Relaxed structures from a DFT study of one Cu atom on free-standing pristine monolayer 1T-HfSe2

They can include metastable forms and reference structures, such as a clean host or a free molecule. Learned potentials proposed many of the starting structures, and made any amorphous part.

A slab (CuHf16Se32, net moment 1 μB), relaxed in r2SCAN+rVV10:
49
Lattice="15.019 0 0 -7.5095 13.0068 0 0 0 17" pbc="T T F"
Se 0.92 2.707 6.827
Se 4.694 2.714 6.782
Se 8.441 2.712 6.78
Se 12.22 2.71 6.826
Se -0.937 5.958 6.82
Se 2.806 5.966 6.804
Se 6.571 5.958 6.782
Se 10.33 5.966 6.801
Se -2.822 9.215 6.82
Se 0.942 9.218 6.82
Se 4.685 9.23 6.829
Se 8.453 9.231 6.828
Se -4.703 12.452 6.828
Se -0.941 12.458 6.801
Se 2.828 12.452 6.826
Se 6.569 12.465 6.876
Hf 2.846 1.647 8.319
Hf 10.282 1.648 8.312
Hf 6.564 8.083 8.317
Hf 6.57 1.625 8.368
Hf -0.937 1.672 8.393
Hf 0.94 4.898 8.383
Hf 4.685 4.874 8.367
Hf 8.448 4.883 8.368
Hf 12.194 4.888 8.377
Hf -4.685 8.122 8.38
Hf -0.944 8.13 8.36
Hf 2.809 8.124 8.382
Hf -6.541 11.356 8.392
Hf -2.808 11.384 8.38
Hf 0.919 11.377 8.378
Hf 4.654 11.367 8.396
Se 4.691 0.551 9.912
Se 8.448 0.555 9.91
Se 2.826 3.79 9.914
Se 6.569 3.794 9.924
Se 10.317 3.788 9.91
Se 0.93 7.049 9.936
Se 4.702 7.043 9.912
Se 8.437 7.04 9.911
Se -2.811 7.051 9.934
Se -0.938 10.291 9.934
Se 1.049 0.61 10.023
Se 12.087 0.605 10.021
Se -0.942 3.805 9.964
Se 6.575 10.171 10.022
Se -4.685 10.292 9.964
Se 2.804 10.292 9.964
Cu 6.57 12.469 10.221

A slab (CuHf16Se32, net moment 1 μB), relaxed in r2SCAN+rVV10:
49
Lattice="15.019 0 0 -7.5095 13.0068 0 0 0 17" pbc="T T F"
Se 8.447 9.167 6.522
Se -4.656 12.49 6.523
Se 6.528 12.49 6.521
Se 0.935 2.687 6.564
Se 4.72 2.717 6.579
Se 8.444 2.71 6.589
Se 12.175 2.715 6.577
Se 6.579 5.938 6.577
Se 10.313 5.935 6.575
Se -0.945 5.959 6.561
Se 2.82 5.959 6.564
Se -2.837 9.224 6.563
Se 0.939 9.223 6.564
Se 4.709 9.225 6.567
Se -0.921 12.488 6.577
Se 2.798 12.488 6.578
Hf 8.438 11.379 7.863
Hf 2.848 1.657 8.112
Hf 14.04 1.664 8.116
Hf -2.818 4.881 8.13
Hf 0.937 4.886 8.11
Hf 4.685 4.876 8.133
Hf -0.941 8.129 8.109
Hf 2.813 8.132 8.112
Hf 6.557 8.076 8.114
Hf 10.332 8.084 8.11
Hf -2.774 11.404 8.111
Hf 0.932 11.377 8.134
Hf 4.643 11.403 8.116
Hf 6.582 1.635 8.172
Hf 10.31 1.633 8.167
Hf 8.447 4.866 8.17
Se 4.669 0.528 9.704
Se 8.448 0.531 9.714
Se 12.22 0.531 9.706
Se 0.937 0.588 9.677
Se -0.938 3.799 9.68
Se 2.812 3.799 9.68
Se 6.559 3.8 9.714
Se 10.336 3.801 9.712
Se -2.812 7.046 9.677
Se 0.936 7.045 9.681
Se 4.688 7.048 9.682
Se 8.447 7.069 9.704
Se -4.654 10.272 9.676
Se -0.937 10.293 9.679
Se 2.813 10.293 9.682
Se 6.537 10.28 9.673
Cu -6.563 11.383 10.479

A slab (CuHf16Se32, net moment 1 μB), relaxed in r2SCAN+rVV10:
49
Lattice="15.019 0 0 -7.5095 13.0068 0 0 0 17" pbc="T T F"
Se 0.858 2.712 6.532
Se 4.694 2.712 6.516
Se -4.734 12.397 6.532
Se 8.427 2.71 6.579
Se 12.145 2.711 6.582
Se -1.005 5.947 6.585
Se 2.776 5.92 6.569
Se 6.559 5.946 6.579
Se 10.29 5.943 6.593
Se -2.864 9.166 6.585
Se 0.891 9.188 6.568
Se 4.661 9.19 6.569
Se 8.419 9.166 6.582
Se -0.996 12.454 6.569
Se 2.777 12.452 6.569
Se 6.551 12.456 6.575
Hf 2.788 1.611 7.868
Hf 6.582 1.622 8.116
Hf 10.289 1.602 8.14
Hf 13.996 1.622 8.122
Hf 0.859 4.887 8.117
Hf 4.694 4.893 8.116
Hf -0.975 8.11 8.143
Hf 2.778 8.111 8.114
Hf 6.53 8.113 8.139
Hf -2.849 11.31 8.117
Hf 8.401 11.313 8.122
Hf 0.902 11.36 8.114
Hf 4.65 11.358 8.119
Hf 8.417 4.862 8.167
Hf 12.149 4.864 8.176
Hf 10.284 8.093 8.176
Se 0.851 0.494 9.692
Se 4.687 0.505 9.674
Se 8.406 0.516 9.687
Se 12.156 0.515 9.686
Se -0.958 3.762 9.71
Se 2.779 3.811 9.674
Se 6.512 3.761 9.706
Se 10.281 3.761 9.715
Se -2.848 7.029 9.723
Se 0.902 7.026 9.685
Se 4.648 7.025 9.687
Se 8.396 7.027 9.715
Se -4.732 10.3 9.71
Se -0.976 10.279 9.684
Se 2.773 10.275 9.687
Se 6.522 10.273 9.686
Cu 2.766 1.6 10.484
